Relaxed structures from a DFT study of CH3NCH2 adsorbed on Si-terminated Mo3Si(110)

They can include metastable forms and reference structures, such as a clean host or a free molecule. Learned potentials proposed many of the starting structures, and made any amorphous part.

A slab (C2H5Mo48NSi24), relaxed in rev-vdW-DF2 with the first 32 atoms held:
80
Lattice="11.9807 0 0 -3.9936 11.2955 0 0 0 22.5" pbc="T T F"
Si 5.99 0 6
Si 9.984 1.412 6
Si 1.997 2.824 6
Si 5.99 4.236 6
Si -1.997 5.648 6
Si 1.997 7.06 6
Si 5.99 8.472 6
Si -1.997 9.884 6
Mo 0.499 0.706 6.865
Mo 3.494 0.706 6.865
Mo -0.499 3.53 6.865
Mo 8.486 3.53 6.865
Mo 4.493 6.354 6.865
Mo 7.488 6.354 6.865
Mo 0.499 9.178 6.865
Mo 3.494 9.178 6.865
Mo 7.987 0.706 7.729
Mo 5.99 2.118 7.729
Mo 3.994 3.53 7.729
Mo 1.997 4.942 7.729
Mo 0 6.354 7.729
Mo -1.997 7.766 7.729
Mo 7.987 9.178 7.729
Mo 5.99 10.589 7.729
Mo 1.498 2.118 8.594
Mo 10.483 2.118 8.594
Mo 6.489 4.942 8.594
Mo 9.485 4.942 8.594
Mo 2.496 7.766 8.594
Mo 5.491 7.766 8.594
Mo -1.498 10.589 8.594
Mo 1.498 10.589 8.594
Si 0.012 0.006 9.445
Si 3.993 1.405 9.428
Si 8 2.84 9.442
Si -0.013 4.224 9.441
Si 4.006 5.656 9.429
Si 7.983 7.057 9.42
Si 0.001 8.493 9.441
Si 3.988 9.876 9.437
Mo 9.443 0.616 10.32
Mo 6.553 0.793 10.318
Mo 5.438 3.446 10.32
Mo 2.558 3.617 10.315
Mo 1.435 6.268 10.311
Mo -1.461 6.443 10.317
Mo 6.551 9.258 10.317
Mo -2.572 9.088 10.377
Mo 2.014 0.725 11.132
Mo 3.983 7.753 11.135
Mo 0.007 2.118 11.169
Mo 9.987 3.524 11.163
Mo 7.999 4.95 11.176
Mo 5.998 6.355 11.156
Mo 2.008 9.182 11.16
Mo 0.036 10.618 11.159
Mo 4.459 2.057 12.112
Mo 7.552 2.189 12.104
Mo 0.465 4.887 12.108
Mo 3.546 5.005 12.097
Mo -0.43 7.833 12.078
Mo 4.461 10.522 12.111
Mo 7.58 10.669 12.141
Mo 8.349 7.629 12.197
Si 6.068 0.075 12.694
Si 9.958 1.334 12.705
Si 2.051 2.884 12.685
Si 5.951 4.171 12.688
Si -1.929 5.71 12.698
Si 1.963 6.995 12.682
Si 5.965 8.53 12.654
Si -1.91 9.889 12.673
N -3.218 9.972 13.95
C 8.481 8.542 14.263
H 1.154 0.583 14.782
H -2.671 8.12 14.859
H 7.559 8.484 14.866
C -3.116 10.867 15.116
H 7.889 10.91 15.626
H -2.355 10.497 15.824

A slab (C2H5Mo48NSi24), relaxed in rev-vdW-DF2 with the first 32 atoms held:
80
Lattice="11.9807 0 0 -3.9936 11.2955 0 0 0 22.5" pbc="T T F"
Si 5.99 0 6
Si 9.984 1.412 6
Si 1.997 2.824 6
Si 5.99 4.236 6
Si -1.997 5.648 6
Si 1.997 7.06 6
Si 5.99 8.472 6
Si -1.997 9.884 6
Mo 0.499 0.706 6.865
Mo 3.494 0.706 6.865
Mo -0.499 3.53 6.865
Mo 8.486 3.53 6.865
Mo 4.493 6.354 6.865
Mo 7.488 6.354 6.865
Mo 0.499 9.178 6.865
Mo 3.494 9.178 6.865
Mo 7.987 0.706 7.729
Mo 5.99 2.118 7.729
Mo 3.994 3.53 7.729
Mo 1.997 4.942 7.729
Mo 0 6.354 7.729
Mo -1.997 7.766 7.729
Mo 7.987 9.178 7.729
Mo 5.99 10.589 7.729
Mo 1.498 2.118 8.594
Mo 10.483 2.118 8.594
Mo 6.489 4.942 8.594
Mo 9.485 4.942 8.594
Mo 2.496 7.766 8.594
Mo 5.491 7.766 8.594
Mo -1.498 10.589 8.594
Mo 1.498 10.589 8.594
Si 0.003 0.017 9.439
Si 3.988 1.401 9.436
Si 0.002 4.235 9.417
Si 4.013 5.662 9.441
Si 7.967 7.048 9.44
Si 0.006 8.472 9.407
Si 3.989 9.88 9.441
Si 8 2.832 9.456
Mo 6.553 0.78 10.323
Mo 5.466 3.431 10.328
Mo 2.564 3.618 10.314
Mo 1.442 6.268 10.322
Mo -1.44 6.448 10.315
Mo -2.572 9.088 10.312
Mo 6.521 9.274 10.321
Mo 9.413 0.635 10.355
Mo 0.041 2.157 11.147
Mo 10.003 3.568 11.109
Mo 1.979 9.146 11.146
Mo -0.037 10.548 11.118
Mo 1.999 0.704 11.154
Mo 7.989 4.954 11.168
Mo 5.986 6.357 11.18
Mo 3.991 7.767 11.175
Mo 4.447 2.029 12.093
Mo 0.458 4.871 12.103
Mo 3.56 5.008 12.102
Mo 8.433 7.707 12.11
Mo -0.456 7.824 12.098
Mo 7.555 10.66 12.09
Mo 7.587 2.196 12.192
Mo 4.373 10.55 12.183
Si 5.902 0.006 12.621
Si 10.142 1.413 12.658
Si 2.072 2.896 12.693
Si 5.969 4.15 12.715
Si -1.951 5.712 12.684
Si 1.954 6.986 12.694
Si 6.023 8.575 12.7
Si -2.045 9.81 12.685
C 7.978 0.757 14.019
N 8.934 1.809 13.966
H 4.46 11.01 14.183
H 7.234 0.877 14.817
H 9.67 3.6 14.769
C 9.098 2.721 15.101
H 8.111 3.054 15.456
H 9.64 2.221 15.92

A slab (C2H5Mo48NSi24), relaxed in rev-vdW-DF2 with the first 32 atoms held:
80
Lattice="11.9807 0 0 -3.9936 11.2955 0 0 0 22.5" pbc="T T F"
Si 5.99 0 6
Si 9.984 1.412 6
Si 1.997 2.824 6
Si 5.99 4.236 6
Si -1.997 5.648 6
Si 1.997 7.06 6
Si 5.99 8.472 6
Si -1.997 9.884 6
Mo 0.499 0.706 6.865
Mo 3.494 0.706 6.865
Mo -0.499 3.53 6.865
Mo 8.486 3.53 6.865
Mo 4.493 6.354 6.865
Mo 7.488 6.354 6.865
Mo 0.499 9.178 6.865
Mo 3.494 9.178 6.865
Mo 7.987 0.706 7.729
Mo 5.99 2.118 7.729
Mo 3.994 3.53 7.729
Mo 1.997 4.942 7.729
Mo 0 6.354 7.729
Mo -1.997 7.766 7.729
Mo 7.987 9.178 7.729
Mo 5.99 10.589 7.729
Mo 1.498 2.118 8.594
Mo 10.483 2.118 8.594
Mo 6.489 4.942 8.594
Mo 9.485 4.942 8.594
Mo 2.496 7.766 8.594
Mo 5.491 7.766 8.594
Mo -1.498 10.589 8.594
Mo 1.498 10.589 8.594
Si 0.004 0.004 9.433
Si 3.99 1.395 9.43
Si 7.992 2.836 9.439
Si -0.017 4.228 9.431
Si 4.003 5.661 9.438
Si 7.988 7.048 9.42
Si 0.003 8.481 9.429
Si 3.983 9.864 9.448
Mo 9.421 0.619 10.315
Mo 6.551 0.782 10.321
Mo 5.439 3.442 10.316
Mo 2.565 3.613 10.31
Mo 1.431 6.289 10.307
Mo -2.552 9.095 10.318
Mo 6.561 9.243 10.323
Mo -1.447 6.459 10.364
Mo 2.006 0.71 11.133
Mo 0.005 2.103 11.15
Mo 9.98 3.501 11.159
Mo 7.998 4.95 11.172
Mo 5.986 6.35 11.165
Mo 3.987 7.755 11.161
Mo 1.979 9.158 11.183
Mo -0.003 10.573 11.157
Mo 0.494 4.828 12.041
Mo 4.456 2.044 12.104
Mo 7.535 2.172 12.108
Mo 3.541 4.995 12.106
Mo 8.352 7.629 12.131
Mo 4.446 10.521 12.11
Mo 7.546 10.66 12.096
Mo -0.504 7.845 12.237
Si 6.031 0.053 12.69
Si 9.938 1.324 12.69
Si 2.062 2.857 12.679
Si 5.949 4.162 12.687
Si -1.897 5.601 12.691
Si 1.943 6.97 12.693
Si 6.015 8.543 12.706
Si -2.056 9.883 12.675
N -1.604 6.836 14.024
C 9.015 7.397 14.234
H 8.385 6.664 14.777
H -2.911 8.326 14.825
H 0.06 5.984 15.025
C -0.862 6.532 15.264
H -0.598 7.473 15.773
H -1.49 5.927 15.939

A slab (C2H5Mo48NSi24), relaxed in rev-vdW-DF2 with the first 32 atoms held:
80
Lattice="11.9807 0 0 -3.9936 11.2955 0 0 0 22.5" pbc="T T F"
Si 5.99 0 6
Si 9.984 1.412 6
Si 1.997 2.824 6
Si 5.99 4.236 6
Si -1.997 5.648 6
Si 1.997 7.06 6
Si 5.99 8.472 6
Si -1.997 9.884 6
Mo 0.499 0.706 6.865
Mo 3.494 0.706 6.865
Mo -0.499 3.53 6.865
Mo 8.486 3.53 6.865
Mo 4.493 6.354 6.865
Mo 7.488 6.354 6.865
Mo 0.499 9.178 6.865
Mo 3.494 9.178 6.865
Mo 7.987 0.706 7.729
Mo 5.99 2.118 7.729
Mo 3.994 3.53 7.729
Mo 1.997 4.942 7.729
Mo 0 6.354 7.729
Mo -1.997 7.766 7.729
Mo 7.987 9.178 7.729
Mo 5.99 10.589 7.729
Mo 1.498 2.118 8.594
Mo 10.483 2.118 8.594
Mo 6.489 4.942 8.594
Mo 9.485 4.942 8.594
Mo 2.496 7.766 8.594
Mo 5.491 7.766 8.594
Mo -1.498 10.589 8.594
Mo 1.498 10.589 8.594
Si 0.005 0.018 9.437
Si 3.991 1.398 9.439
Si 8.002 2.835 9.437
Si -0.009 4.223 9.431
Si 4.003 5.662 9.434
Si 7.975 7.052 9.439
Si 0.011 8.485 9.434
Si 3.993 9.883 9.446
Mo 9.416 0.609 10.333
Mo 6.571 0.772 10.318
Mo 5.432 3.444 10.314
Mo 2.558 3.616 10.315
Mo 1.437 6.269 10.314
Mo -1.437 6.441 10.315
Mo -2.557 9.093 10.314
Mo 6.525 9.277 10.318
Mo 2.004 0.713 11.158
Mo 0.006 2.127 11.153
Mo 9.991 3.539 11.153
Mo 7.991 4.951 11.158
Mo 5.988 6.353 11.156
Mo 3.993 7.773 11.164
Mo 2.004 9.18 11.164
Mo 0 10.587 11.156
Mo 4.448 2.067 12.11
Mo 7.55 2.205 12.075
Mo 0.447 4.868 12.095
Mo 3.54 5.008 12.101
Mo 8.453 7.706 12.109
Mo -0.452 7.831 12.101
Mo 7.55 10.677 12.075
Mo 4.391 10.446 12.293
Si 6.014 0.096 12.673
Si 9.939 1.348 12.663
Si 2.043 2.891 12.688
Si 5.949 4.178 12.683
Si -1.949 5.713 12.688
Si 1.945 6.987 12.678
Si 6.073 8.526 12.673
Si -2.037 9.825 12.683
N 4.285 10.309 14.552
H 3.934 8.237 14.711
H 2.475 9.24 14.703
H 9.395 0.648 15.111
C 3.505 9.178 15.082
C 4.809 11.082 15.43
H 3.502 9.182 16.182
H 4.671 10.895 16.502

A slab (C2H5Mo48NSi24), relaxed in rev-vdW-DF2 with the first 32 atoms held:
80
Lattice="11.9807 0 0 -3.9936 11.2955 0 0 0 22.5" pbc="T T F"
Si 5.99 0 6
Si 9.984 1.412 6
Si 1.997 2.824 6
Si 5.99 4.236 6
Si -1.997 5.648 6
Si 1.997 7.06 6
Si 5.99 8.472 6
Si -1.997 9.884 6
Mo 0.499 0.706 6.865
Mo 3.494 0.706 6.865
Mo -0.499 3.53 6.865
Mo 8.486 3.53 6.865
Mo 4.493 6.354 6.865
Mo 7.488 6.354 6.865
Mo 0.499 9.178 6.865
Mo 3.494 9.178 6.865
Mo 7.987 0.706 7.729
Mo 5.99 2.118 7.729
Mo 3.994 3.53 7.729
Mo 1.997 4.942 7.729
Mo 0 6.354 7.729
Mo -1.997 7.766 7.729
Mo 7.987 9.178 7.729
Mo 5.99 10.589 7.729
Mo 1.498 2.118 8.594
Mo 10.483 2.118 8.594
Mo 6.489 4.942 8.594
Mo 9.485 4.942 8.594
Mo 2.496 7.766 8.594
Mo 5.491 7.766 8.594
Mo -1.498 10.589 8.594
Mo 1.498 10.589 8.594
Si 3.983 1.383 9.449
Si 7.988 2.83 9.432
Si 0.006 4.229 9.414
Si 3.986 5.647 9.415
Si 7.971 7.054 9.432
Si 0.011 8.497 9.447
Si 3.993 9.868 9.447
Si 7.978 11.293 9.446
Mo 9.426 0.618 10.317
Mo 6.566 0.763 10.327
Mo 5.426 3.43 10.312
Mo 2.556 3.604 10.322
Mo 1.44 6.272 10.317
Mo -1.432 6.455 10.31
Mo -2.573 9.124 10.319
Mo 6.531 9.274 10.413
Mo 0.013 2.112 11.142
Mo 10.006 3.578 11.099
Mo 7.993 4.931 11.148
Mo 5.969 6.274 11.105
Mo 3.979 7.745 11.134
Mo 1.987 0.684 11.191
Mo 2.011 9.188 11.188
Mo -0.001 10.583 11.182
Mo 4.452 2.035 12.111
Mo 7.543 2.189 12.1
Mo 0.459 4.875 12.095
Mo 3.54 4.996 12.103
Mo 8.454 7.668 12.051
Mo -0.455 7.836 12.112
Mo 4.533 10.528 12.204
Mo 7.419 10.72 12.264
Si 9.94 1.549 12.608
Si 6.078 0.057 12.72
Si 2.044 2.879 12.69
Si 5.941 4.144 12.688
Si -1.936 5.707 12.677
Si 1.954 6.994 12.689
Si 5.992 8.186 12.688
Si -2.102 9.806 12.716
N 5.945 10.365 13.962
C 5.904 8.948 14.41
H 9.867 0.982 14.926
H 4.968 8.731 14.96
H 6.762 8.702 15.064
C 5.939 11.206 15.172
H 5.073 10.943 15.804
H 6.864 11.042 15.752
